Relaxed structures: Ti3C2F

In Ti3C2F, every Ti atom was replaced by Al or V. Each began in the structure of Ti3C2F, and the atoms and the lattice relaxed within its symmetry.

V3C2F (P-4m2), held on the lattice of Ti3C2F, spin-polarized, relaxed in PBE (VASP):
{"group": "P-4m2", "cell": {"a": 2.931, "c": 8.171}, "sites": [["C", "2g", 0, 0.5, 0.3173], ["F", "1a", 0, 0, 0], ["V", "1d", 0, 0, 0.5], ["V", "2g", 0, 0.5, 0.7744]]}
